Relaxed surfaces of Tl2WO4 (P-3m1)

Miller indices refer to the conventional cell with roughly a = 6.3 Å, c = 8.1 Å. A slab's termination, or an adsorbate's site, needn't be the most stable one. Unless it was free, the lattice is the bulk crystal's, which may come from another functional.

A (0001) slab (32 O, 16 Tl and 8 W atoms), relaxed in r2SCAN with the first 26 atoms held:
56
Lattice="6.2257 0 0 0 10.7833 0 0 0 31.4201" pbc="T T F"
O 0 3.594 11.804
O 3.113 8.986 11.804
W 3.113 1.797 13.063
W 0 7.189 13.063
O 1.668 0.963 13.68
O 4.558 0.963 13.68
O 3.113 3.466 13.68
O 1.445 6.355 13.68
O 4.781 6.355 13.68
O 0 8.858 13.68
Tl 0 3.594 14.205
Tl 3.113 8.986 14.205
Tl 0 0 15.71
Tl 3.113 5.392 15.71
Tl 3.113 1.797 17.215
Tl 0 7.189 17.215
O 0 1.926 17.74
O 1.445 4.429 17.74
O 4.781 4.429 17.74
O 3.113 7.317 17.74
O 1.668 9.82 17.74
O 4.558 9.82 17.74
W 0 3.594 18.357
W 3.113 8.986 18.357
O 3.113 1.797 19.616
O 0 7.189 19.616
Tl 0 10.723 7.801
Tl 3.113 2.301 8.843
Tl 0 6.936 8.862
O 0 1.852 9.423
O 1.444 4.363 9.409
O 4.782 4.363 9.409
O 3.113 7.325 9.448
O 1.642 9.795 9.388
O 4.583 9.795 9.388
W 0 3.533 10.028
W 3.113 8.993 10.013
O 3.113 1.824 11.277
O 0 7.175 11.278
Tl 3.113 5.443 11.481
Tl 0 10.742 11.676
Tl 3.113 5.433 19.744
Tl 0 10.732 19.939
O 0 3.568 20.143
O 3.113 9 20.142
W 3.113 1.859 21.393
W 0 7.182 21.407
O 1.669 1.029 22.011
O 4.557 1.029 22.011
O 3.113 3.54 21.997
O 1.47 6.38 22.032
O 4.755 6.38 22.032
O 0 8.85 21.972
Tl 0 3.091 22.577
Tl 3.113 9.239 22.558
Tl 3.113 5.452 23.62

A (0001) slab (16 O, 8 Tl and 4 W atoms), relaxed in r2SCAN with the first 11 atoms held:
28
Lattice="6.2257 0 0 -3.1129 5.3916 0 0 0 29.9149" pbc="T T F"
O 1.668 0.963 12.175
O 4.558 0.963 12.175
O 3.113 3.466 12.175
Tl 0 3.594 12.7
Tl 0 0 14.205
Tl 3.113 1.797 15.71
O 0 1.926 16.235
O -1.445 4.429 16.235
O 1.445 4.429 16.235
W 0 3.594 16.852
O 3.113 1.797 18.111
Tl 3.113 1.797 7.293
O 0 1.933 8.01
O -1.439 4.425 8.01
O 1.439 4.425 8.01
W 0 3.594 8.626
Tl 0 0 9.711
O 3.113 1.797 9.772
O 0 3.594 10.434
W 3.113 1.797 11.544
Tl 0 0 18.003
O 0 3.594 18.65
W 3.113 1.797 19.885
O 1.666 0.962 20.514
O 4.559 0.962 20.514
O 3.113 3.467 20.514
Tl 0 3.594 20.963
Tl 0 0 22.096

A (01-11) slab (48 O, 24 Tl and 12 W atoms), relaxed in r2SCAN with the first 34 atoms held:
84
Lattice="10.4075 0 0 3.7242 11.8815 0 0 0 28.3236" pbc="T T F"
Tl 4.93 4.979 11.835
Tl 6.793 10.92 11.835
Tl 7.066 1.047 11.898
Tl 8.928 6.988 11.898
Tl 11.063 3.057 11.96
Tl 12.926 8.997 11.96
O 9.779 0.197 12.353
O 11.641 6.138 12.353
O 9.14 3.66 13.264
O 11.002 9.6 13.264
O 6.348 3.02 13.868
O 7.213 5.778 13.868
O 8.211 8.961 13.868
O 9.075 11.719 13.868
W 10.148 0.081 14.09
W 12.01 6.022 14.09
Tl 3.724 2.095 14.162
W 7.708 4.108 14.234
Tl 5.586 8.036 14.162
W 9.57 10.049 14.234
O 1.1 1.17 14.455
O 2.098 4.352 14.455
O 2.962 7.11 14.455
O 3.96 10.293 14.455
O 8.716 0.53 15.06
O 10.578 6.471 15.06
O 8.077 3.993 15.97
O 9.94 9.933 15.97
Tl 6.793 1.133 16.363
Tl 10.79 3.142 16.426
Tl 8.655 7.074 16.363
Tl 12.652 9.083 16.426
Tl 4.38 5.151 16.488
Tl 6.242 11.092 16.488
Tl 6.277 1.389 6.671
Tl 8.774 6.783 7.462
O 10.145 10.835 7.711
O 7.635 3.16 7.868
Tl 6.78 10.945 8.051
O 6.665 7.787 8.34
O 4.791 1.593 8.597
O 10.116 8.258 9.053
W 10.04 10.021 9.272
W 8.029 3.684 9.508
O 8.784 5.303 9.48
Tl 9.981 0.071 9.647
Tl 12.198 5.926 9.581
O 4.079 7.05 9.571
O 2.245 0.973 9.714
W 5.58 7.986 9.734
W 3.673 2.042 9.903
O 3.22 3.764 9.872
O 5.244 9.747 9.879
O 8.442 10.45 10.004
O 9.175 2.507 10.221
O 11.398 10.537 10.307
O 6.56 3.711 10.52
O 6.374 7.433 11.228
O 4.348 1.66 11.505
O 4.962 8.47 16.818
O 2.937 2.698 17.096
O 2.751 6.419 17.803
O 12.044 11.475 18.017
O 10.543 7.623 18.103
O 4.593 11.562 18.319
O 4.066 0.383 18.445
W 5.638 8.088 18.42
O 6.09 6.366 18.452
W 3.73 2.144 18.59
O 7.066 9.157 18.609
Tl 7.52 4.205 18.742
Tl 9.737 10.06 18.677
O 5.232 3.08 18.753
O 10.935 4.827 18.844
W 11.689 6.447 18.815
W 9.678 0.109 19.051
O 9.602 1.872 19.271
O 4.52 8.538 19.727
O 2.645 2.343 19.984
Tl 6.254 11.067 20.273
O 12.083 6.971 20.455
O 13.297 11.177 20.613
Tl 10.944 3.347 20.862
Tl 3.033 8.741 21.653

A (10-12) slab (32 O, 16 Tl and 8 W atoms), relaxed in r2SCAN with the first 34 atoms held:
56
Lattice="6.2257 0 0 0 13.6322 0 0 0 31.0506" pbc="T T F"
O 1.445 0.357 11.681
O 4.781 0.357 11.681
O 0 10.658 11.886
O 3.113 8.914 12.567
O 1.668 5.583 12.772
O 4.558 5.583 12.772
O 3.113 11.705 13.448
W 3.113 5.3 13.771
Tl 0 12.127 13.785
Tl 3.113 0.838 13.876
Tl 0 7.654 13.876
Tl 0 3.18 13.967
W 3.113 10.007 13.981
O 3.113 3.603 14.304
O 1.668 9.725 14.98
O 4.558 9.725 14.98
O 3.113 6.394 15.184
O 0 4.649 15.866
O 1.445 1.318 16.071
O 4.781 1.318 16.071
O 0 7.44 16.747
W 0 1.035 17.07
Tl 3.113 7.862 17.083
Tl 3.113 3.389 17.175
Tl 0 10.205 17.175
W 0 5.742 17.28
Tl 3.113 12.547 17.266
O 0 12.97 17.602
O 1.445 5.46 18.278
O 4.781 5.46 18.278
O 0 2.129 18.483
O 3.113 0.384 19.165
O 1.668 10.685 19.369
O 4.558 10.685 19.369
Tl 0 11.525 7.705
O 0 13.361 9.234
O 1.431 9.976 9.443
O 4.795 9.976 9.443
O 0 2.474 10.334
Tl 3.113 7.867 10.347
W 0 9.618 10.445
W 0 0.756 10.707
Tl 0 5.153 10.775
Tl 3.113 12.194 10.782
O 0 7.905 10.915
O 3.113 3.137 20.135
Tl 3.113 5.889 20.275
W 3.113 10.287 20.344
Tl 0 12.481 20.269
W 3.113 1.424 20.605
Tl 0 3.175 20.703
O 3.113 8.568 20.717
O 1.682 1.066 21.607
O 4.544 1.066 21.607
O 3.113 11.314 21.816
Tl 3.113 13.149 23.345

A (11-22) slab (40 O, 20 Tl and 10 W atoms), relaxed in r2SCAN with the first 36 atoms held:
70
Lattice="10.4075 0 0 0 10.7833 0 0 0 29.5946" pbc="T T F"
O 1.268 8.986 12.145
O 9.308 0.963 12.181
O 4.192 4.429 12.247
Tl 6.683 0 12.303
Tl 1.48 5.392 12.303
O 9.174 6.355 12.359
O 4.059 9.82 12.425
O 1.691 1.797 12.461
Tl 7.89 3.594 13.203
W 2.7 8.986 13.214
O 8.31 8.858 13.517
O 3.195 7.317 13.583
Tl 3.615 1.797 13.897
W 8.805 7.189 13.886
O 9.813 3.594 14.639
O 7.445 6.355 14.675
O 2.33 9.82 14.741
Tl 10.025 0 14.797
Tl 4.821 5.392 14.797
O 7.312 0.963 14.853
O 2.197 4.429 14.919
O 10.237 7.189 14.955
W 0.838 3.594 15.708
Tl 6.027 8.986 15.698
O 6.448 3.466 16.012
O 1.332 1.926 16.078
W 6.943 1.797 16.381
Tl 1.753 7.189 16.391
O 7.951 8.986 17.134
O 5.583 0.963 17.17
O 0.468 4.429 17.236
Tl 2.959 0 17.292
Tl 8.163 5.392 17.292
O 5.45 6.355 17.348
O 8.375 1.797 17.45
O 0.335 9.82 17.414
O 2.863 6.361 7.615
Tl 1.694 4.061 7.966
O 1.738 8.831 8.818
W 2.323 7.164 9.086
O 3.393 3.458 9.593
O 0.968 6.157 9.692
Tl 3.179 0.057 9.882
O 0.682 0.843 9.942
Tl 8.812 5.378 9.943
O 6.121 4.476 10.179
O 3.618 7.204 10.314
Tl 9.998 9.203 10.326
W 4.727 3.561 10.777
O 10.154 3.449 10.98
O 5.174 1.915 11.288
W 0.259 1.787 11.393
Tl 5.477 6.848 11.723
Tl 4.165 3.935 17.872
W 9.384 8.996 18.201
O 4.468 8.868 18.307
O 9.896 7.335 18.615
W 4.915 7.222 18.817
Tl 10.052 1.58 19.268
O 6.024 3.579 19.281
O 3.522 6.307 19.416
Tl 0.83 5.405 19.652
O 8.961 9.94 19.653
Tl 6.464 10.726 19.713
O 8.675 4.627 19.903
O 6.249 7.326 20.002
W 7.319 3.619 20.508
O 7.904 1.953 20.776
Tl 7.948 6.723 21.628
O 6.779 4.423 21.979
